Relaxed structures: Sn(100) on In2O3(0001) (corundum structure)

The metal film is strained to fit the substrate, and the learned potential PET-MAD placed it. DFT then relaxed the substrate's upper half and the film's two nearest planes, with the rest of the film rigid.

The interface (16 In, 24 O and 24 Sn atoms), relaxed in r2SCAN+rVV10:
64
Lattice="5.4973 0 0 0 9.5216 0 0 0 31.2714" pbc="T T F"
In 2.747 1.589 5.5
In 5.496 6.35 5.5
O 0.769 1.693 5.641
O 3.828 3.248 5.644
O 0.897 4.583 5.643
O 3.518 6.454 5.641
O 1.079 8.009 5.644
O 3.646 9.344 5.643
In 0 0.001 6.588
In 2.748 4.762 6.588
In 0 3.174 7.047
In 2.749 7.935 7.047
O 1.664 0.003 8.082
O 4.664 1.441 8.082
O 1.918 3.316 8.079
O 4.413 4.763 8.082
O 1.915 6.201 8.082
O 4.667 8.077 8.079
In 2.749 1.587 8.978
In 0 6.348 8.978
In 0.001 -0.001 9.617
In 2.749 4.76 9.617
O 3.589 0.189 10.559
O 1.121 1.558 10.561
O 3.54 3.012 10.56
O 0.839 4.947 10.556
O 3.868 6.319 10.557
O 0.794 7.772 10.557
In 0.002 3.172 11.338
In 2.751 7.934 11.338
In 2.751 1.586 12.092
In 0.003 6.345 12.083
O 4.682 1.805 12.994
O 1.599 3.148 12.996
O 4.726 4.567 12.995
O 1.931 6.562 12.993
O 4.348 7.906 12.992
O 1.978 9.326 12.992
In 2.754 4.761 13.873
In 0.005 9.518 13.866
Sn 0.005 3.17 14.527
Sn 2.754 7.932 14.528
Sn 2.767 4.773 16.773
Sn 0.02 6.361 16.85
Sn 0.016 9.511 16.757
Sn 2.765 1.587 16.864
Sn 2.775 1.415 19.775
Sn 0.027 3.336 19.79
Sn 0.028 6.518 19.755
Sn 2.776 7.792 19.806
Sn 0.026 0.193 19.883
Sn 2.777 4.588 19.881
Sn 2.781 2.006 22.788
Sn 0.032 2.799 22.788
Sn 2.781 5.179 22.788
Sn 0.032 5.973 22.788
Sn 2.781 8.353 22.788
Sn 0.032 9.147 22.788
Sn 0.032 0.419 25.721
Sn 2.781 1.212 25.721
Sn 0.032 3.592 25.721
Sn 2.781 4.386 25.721
Sn 0.032 6.766 25.721
Sn 2.781 7.56 25.721

The strained film alone (24 Sn atoms), relaxed in r2SCAN+rVV10:
24
Lattice="5.4973 0 0 0 9.5216 0 0 0 31.2714" pbc="T T F"
Sn 0.031 3.214 16.462
Sn 2.774 7.938 16.457
Sn 2.774 1.571 16.948
Sn 2.767 4.749 16.915
Sn 0.014 6.381 16.91
Sn 0.03 0.016 16.959
Sn 0.033 3.274 19.5
Sn 2.783 7.898 19.495
Sn 0.033 0.113 19.88
Sn 2.781 1.537 19.876
Sn 2.781 4.712 19.854
Sn 0.034 6.462 19.856
Sn 2.781 2.006 22.788
Sn 0.032 2.799 22.788
Sn 2.781 5.179 22.788
Sn 0.032 5.973 22.788
Sn 2.781 8.353 22.788
Sn 0.032 9.147 22.788
Sn 0.032 0.419 25.721
Sn 2.781 1.212 25.721
Sn 0.032 3.592 25.721
Sn 2.781 4.386 25.721
Sn 0.032 6.766 25.721
Sn 2.781 7.56 25.721

The substrate's slab alone (16 In and 24 O atoms), relaxed in r2SCAN+rVV10:
40
Lattice="5.4973 0 0 0 9.5216 0 0 0 31.2714" pbc="T T F"
In 2.747 1.589 5.5
In 5.496 6.35 5.5
O 0.769 1.693 5.641
O 3.828 3.248 5.644
O 0.897 4.583 5.643
O 3.518 6.454 5.641
O 1.079 8.009 5.644
O 3.646 9.344 5.643
In 0 0.001 6.588
In 2.748 4.762 6.588
In 0 3.174 7.047
In 2.749 7.935 7.047
O 1.664 0.003 8.082
O 4.664 1.441 8.082
O 1.918 3.316 8.079
O 4.413 4.763 8.082
O 1.915 6.201 8.082
O 4.667 8.077 8.079
In 2.749 1.587 8.978
In 0 6.348 8.978
In 2.748 4.76 9.599
In 5.497 9.521 9.599
O 3.593 0.143 10.532
O 1.077 1.575 10.532
O 3.573 3.038 10.532
O 0.844 4.904 10.532
O 3.825 6.336 10.532
O 0.824 7.799 10.532
In 5.496 3.171 11.557
In 2.747 7.932 11.558
In 2.746 1.584 12.024
In 5.495 6.345 12.024
O 4.599 1.765 12.953
O 1.664 3.098 12.954
O 4.726 4.651 12.953
O 1.85 6.526 12.953
O 4.412 7.858 12.954
O 1.977 9.411 12.953
In 2.746 4.758 13.068
In 5.495 9.519 13.068

The strained film alone (24 Sn atoms), relaxed in r2SCAN+rVV10:
24
Lattice="5.4973 0 0 0 9.5216 0 0 0 31.2714" pbc="T T F"
Sn 1.996 0.001 15.252
Sn 4.744 1.585 15.25
Sn 1.996 3.175 15.252
Sn 4.744 4.759 15.25
Sn 1.996 6.348 15.252
Sn 4.744 7.932 15.25
Sn 4.745 1.69 18.192
Sn 1.997 3.071 18.194
Sn 4.745 4.864 18.192
Sn 1.997 6.244 18.194
Sn 4.745 8.037 18.192
Sn 1.997 9.418 18.194
Sn 1.996 0.395 21.162
Sn 4.745 1.188 21.162
Sn 1.996 3.569 21.162
Sn 4.745 4.362 21.162
Sn 1.996 6.742 21.162
Sn 4.745 7.536 21.162
Sn 4.745 1.982 24.096
Sn 1.997 2.775 24.096
Sn 4.745 5.156 24.096
Sn 1.997 5.949 24.096
Sn 4.745 8.329 24.096
Sn 1.997 9.123 24.096
